Relaxed structures: Pm-3m YMg(100) on P42/nmc ZrO2(100)

4 cells of YMg(100) on 3 of ZrO2(100), with [011] along [001]; the film is strained by +0.3% and −3.3% in the plane and +2.1% along its normal. The learned potential PET-MAD placed the film on the substrate, for up to three pairs of terminations. DFT then relaxed up to 6 Å on each side of the interface, with the rest of the substrate held and the rest of the film rigid, and the same atoms of each slab alone.

The interface (16 Mg, 66 O, 16 Y and 33 Zr atoms), relaxed in r2SCAN+rVV10:
131
Lattice="0 5.2012 0 -10.7875 0 0 0 0 48" pbc="T T F"
O -8.991 0.977 7.039
O -5.395 0.977 7.039
O -1.799 0.977 7.039
O -8.99 3.428 7.094
O -5.395 3.428 7.094
O -1.799 3.428 7.094
Zr -7.192 2.107 7.378
Zr -3.596 2.107 7.378
Zr 0 2.107 7.378
Zr -8.989 4.759 8.643
Zr -5.393 4.759 8.643
Zr -1.797 4.759 8.643
O -10.786 0.749 8.897
O -7.19 0.749 8.897
O -3.594 0.749 8.897
O -7.193 3.389 8.931
O -3.597 3.389 8.931
O -0.001 3.389 8.931
O -8.992 4.185 10.707
O -5.396 4.185 10.707
O -1.8 4.185 10.707
O -8.989 1.598 10.862
O -5.393 1.598 10.862
O -1.797 1.598 10.862
Zr -10.785 2.546 10.865
Zr -7.189 2.546 10.865
Zr -3.593 2.546 10.865
Zr -8.99 0 12.549
Zr -5.394 0 12.549
Zr -1.798 0 12.549
O -7.192 1.041 12.549
O -3.596 1.041 12.549
O 0 1.041 12.549
O -7.192 3.642 12.549
O -3.596 3.642 12.549
O 0 3.642 12.549
O -8.99 1.559 14.347
O -5.394 1.559 14.347
O -1.798 1.559 14.347
Zr -7.192 2.601 14.347
Zr -3.596 2.601 14.347
Zr 0 2.601 14.347
O -8.99 4.16 14.347
O -5.394 4.16 14.347
O -1.798 4.16 14.347
Zr -8.99 0 16.145
Zr -5.394 0 16.145
Zr -1.798 0 16.145
O -7.192 1.041 16.145
O -3.596 1.041 16.145
O 0 1.041 16.145
O -7.192 3.642 16.145
O -3.596 3.642 16.145
O 0 3.642 16.145
O -8.99 1.559 17.943
O -5.394 1.559 17.943
O -1.798 1.559 17.943
Zr -7.192 2.601 17.943
Zr -3.596 2.601 17.943
Zr 0 2.601 17.943
O -8.99 4.16 17.943
O -5.394 4.16 17.943
O -1.798 4.16 17.943
Zr -8.99 0 19.741
Zr -5.394 0 19.741
Zr -1.798 0 19.741
O -7.192 1.041 19.741
O -3.596 1.041 19.741
O 0 1.041 19.741
O -7.192 3.642 19.741
O -3.596 3.642 19.741
O 0 3.642 19.741
O -9.008 1.547 21.493
O -1.779 1.596 21.541
Zr -7.212 2.54 21.471
Zr -0.032 2.611 21.492
O -9.014 4.145 21.52
O -5.335 4.126 21.542
O -5.405 1.534 21.578
Zr -3.53 2.634 21.552
O -1.81 4.217 21.561
O -7.248 3.671 23.225
O -7.281 1.014 23.328
O -3.598 0.954 23.308
O -0.028 3.712 23.276
Zr -5.431 5.124 23.321
O -10.702 1.071 23.423
O -3.414 3.662 23.419
Zr -9.009 5.046 23.36
Zr -1.766 5.168 23.675
Zr -3.936 2.376 24.922
Zr -7.179 2.491 24.917
Zr -10.679 2.558 24.978
O -1.837 1.746 25.11
O -5.489 3.802 25.053
O -5.563 1.141 25.222
O -8.964 3.935 25.2
O -8.986 1.422 25.607
O -1.025 4.291 25.573
Y -10.278 0.018 26.94
Y -5.44 4.986 27.012
Y -2.104 2.932 27.25
Y -8.344 2.626 27.663
Mg -5.236 2.515 29.122
Mg -2.657 0.199 29.207
Mg -7.899 0.011 29.368
Mg -10.744 2.63 29.38
Y -10.683 0.032 31.113
Y -5.282 5.189 31.225
Y -7.952 2.611 31.299
Y -2.637 2.69 31.254
Mg -7.985 0.031 33.173
Mg -2.591 0.031 33.173
Mg -10.682 2.631 33.173
Mg -5.288 2.631 33.173
Y -10.682 0.031 35.115
Y -5.288 0.031 35.115
Y -7.985 2.631 35.115
Y -2.591 2.631 35.115
Mg -7.982 0.031 37.031
Mg -2.588 0.031 37.031
Mg -10.679 2.631 37.031
Mg -5.285 2.631 37.031
Y -10.68 0.029 38.98
Y -5.286 0.029 38.98
Y -7.983 2.63 38.98
Y -2.589 2.63 38.98
Mg -7.981 0.03 40.967
Mg -2.587 0.03 40.967
Mg -10.678 2.631 40.967
Mg -5.284 2.631 40.967

The strained slab of Pm-3m YMg(100) alone (16 Mg and 16 Y atoms), relaxed in r2SCAN+rVV10:
32
Lattice="0 5.2012 0 -10.7875 0 0 0 0 26.88" pbc="T T F"
Y -10.591 0.039 6.701
Y -5.197 0.039 6.701
Y -7.894 2.639 6.701
Y -2.5 2.639 6.701
Mg -7.894 0.038 8.546
Mg -2.5 0.038 8.546
Mg -10.591 2.639 8.546
Mg -5.197 2.639 8.546
Y -10.591 0.038 10.455
Y -5.198 0.038 10.455
Y -7.894 2.639 10.455
Y -2.501 2.639 10.455
Mg -7.895 0.038 12.412
Mg -2.502 0.038 12.412
Mg -10.592 2.639 12.412
Mg -5.198 2.639 12.412
Y -10.592 0.038 14.354
Y -5.198 0.038 14.354
Y -7.895 2.639 14.354
Y -2.502 2.639 14.354
Mg -7.893 0.038 16.27
Mg -2.499 0.038 16.27
Mg -10.59 2.639 16.27
Mg -5.196 2.639 16.27
Y -10.591 0.037 18.219
Y -5.197 0.037 18.219
Y -7.894 2.637 18.219
Y -2.5 2.637 18.219
Mg -7.891 0.038 20.206
Mg -2.498 0.038 20.206
Mg -10.588 2.638 20.206
Mg -5.195 2.638 20.206

The interface (16 Mg, 66 O, 16 Y and 33 Zr atoms), relaxed in r2SCAN+rVV10:
131
Lattice="0 5.2012 0 -10.7875 0 0 0 0 48" pbc="T T F"
O -8.991 0.977 7.05
O -5.395 0.977 7.05
O -1.799 0.977 7.05
O -8.99 3.428 7.105
O -5.395 3.428 7.105
O -1.799 3.428 7.105
Zr -7.192 2.107 7.389
Zr -3.596 2.107 7.389
Zr 0 2.107 7.389
Zr -8.989 4.759 8.655
Zr -5.393 4.759 8.655
Zr -1.797 4.759 8.655
O -10.786 0.749 8.909
O -7.19 0.749 8.909
O -3.594 0.749 8.909
O -7.193 3.389 8.942
O -3.597 3.389 8.942
O -0.001 3.389 8.942
O -8.992 4.185 10.719
O -5.396 4.185 10.719
O -1.8 4.185 10.719
O -8.989 1.598 10.873
O -5.393 1.598 10.873
O -1.797 1.598 10.873
Zr -10.785 2.546 10.876
Zr -7.189 2.546 10.876
Zr -3.593 2.546 10.876
Zr -8.99 0 12.561
Zr -5.394 0 12.561
Zr -1.798 0 12.561
O -7.192 1.041 12.561
O -3.596 1.041 12.561
O 0 1.041 12.561
O -7.192 3.642 12.561
O -3.596 3.642 12.561
O 0 3.642 12.561
O -8.99 1.559 14.359
O -5.394 1.559 14.359
O -1.798 1.559 14.359
Zr -7.192 2.601 14.359
Zr -3.596 2.601 14.359
Zr 0 2.601 14.359
O -8.99 4.16 14.359
O -5.394 4.16 14.359
O -1.798 4.16 14.359
Zr -8.99 0 16.157
Zr -5.394 0 16.157
Zr -1.798 0 16.157
O -7.192 1.041 16.157
O -3.596 1.041 16.157
O 0 1.041 16.157
O -7.192 3.642 16.157
O -3.596 3.642 16.157
O 0 3.642 16.157
O -8.99 1.559 17.955
O -5.394 1.559 17.955
O -1.798 1.559 17.955
Zr -7.192 2.601 17.955
Zr -3.596 2.601 17.955
Zr 0 2.601 17.955
O -8.99 4.16 17.955
O -5.394 4.16 17.955
O -1.798 4.16 17.955
Zr -8.99 0 19.752
Zr -5.394 0 19.752
Zr -1.798 0 19.752
O -7.192 1.041 19.752
O -3.596 1.041 19.752
O 0 1.041 19.752
O -7.192 3.642 19.752
O -3.596 3.642 19.752
O 0 3.642 19.752
O -8.983 1.562 21.519
O -5.4 1.562 21.519
O -1.798 1.579 21.506
Zr -7.192 2.561 21.486
Zr -3.587 2.565 21.491
Zr -0.009 2.565 21.491
O -8.991 4.158 21.558
O -5.392 4.158 21.558
O -1.798 4.182 21.561
O -7.192 3.567 23.336
O -3.575 3.574 23.341
O -0.021 3.574 23.341
O -10.764 0.938 23.351
O -7.192 0.944 23.411
O -3.619 0.938 23.351
Zr -8.993 5.008 23.463
Zr -5.39 5.008 23.463
Zr -1.798 5.01 23.54
Zr -10.784 2.369 24.98
Zr -7.191 2.377 24.999
Zr -3.599 2.369 24.98
O -1.798 1.285 25.08
O -9.011 1.237 25.226
O -5.372 1.237 25.226
O -9.002 3.808 25.164
O -5.382 3.808 25.164
O -1.798 3.776 25.225
Mg -9.067 5.138 26.812
Mg -5.317 5.139 26.812
Mg -1.798 3.549 27.23
Mg -7.192 3.013 28.006
Y -1.798 0.714 29.281
Y -10.045 3.13 29.347
Y -4.339 3.13 29.347
Y -7.192 0.394 29.545
Mg -7.192 3.055 31.322
Mg -9.942 0.525 31.384
Mg -4.443 0.524 31.384
Mg -1.799 3.2 31.354
Y -7.192 0.529 33.296
Y -1.799 0.529 33.296
Y -9.889 3.13 33.296
Y -4.496 3.13 33.296
Mg -9.889 0.529 35.238
Mg -4.496 0.529 35.238
Mg -7.192 3.13 35.238
Mg -1.799 3.13 35.238
Y -7.192 0.529 37.167
Y -1.799 0.529 37.167
Y -9.889 3.13 37.167
Y -4.496 3.13 37.167
Mg -9.886 0.53 39.102
Mg -4.492 0.53 39.102
Mg -7.189 3.131 39.102
Mg -1.795 3.131 39.102
Y -7.189 0.528 40.976
Y -1.795 0.528 40.976
Y -9.886 3.129 40.976
Y -4.492 3.129 40.976

The strained slab of Pm-3m YMg(100) alone (16 Mg and 16 Y atoms), relaxed in r2SCAN+rVV10:
32
Lattice="0 5.2012 0 -10.7875 0 0 0 0 26.88" pbc="T T F"
Mg -9.893 0.385 6.636
Mg -4.5 0.383 6.639
Mg -7.198 2.984 6.638
Mg -1.81 2.985 6.638
Y -7.2 0.384 8.667
Y -1.804 0.385 8.667
Y -9.896 2.985 8.666
Y -4.503 2.985 8.668
Mg -9.896 0.385 10.614
Mg -4.502 0.385 10.614
Mg -7.201 2.985 10.614
Mg -1.806 2.985 10.614
Y -7.2 0.385 12.526
Y -1.806 0.385 12.526
Y -9.897 2.985 12.526
Y -4.503 2.985 12.526
Mg -9.897 0.385 14.468
Mg -4.503 0.385 14.468
Mg -7.2 2.985 14.468
Mg -1.806 2.985 14.468
Y -7.2 0.385 16.397
Y -1.806 0.385 16.397
Y -9.897 2.985 16.397
Y -4.503 2.985 16.397
Mg -9.894 0.386 18.332
Mg -4.5 0.386 18.332
Mg -7.197 2.986 18.332
Mg -1.803 2.986 18.332
Y -7.197 0.384 20.206
Y -1.803 0.384 20.206
Y -9.894 2.984 20.206
Y -4.5 2.984 20.206
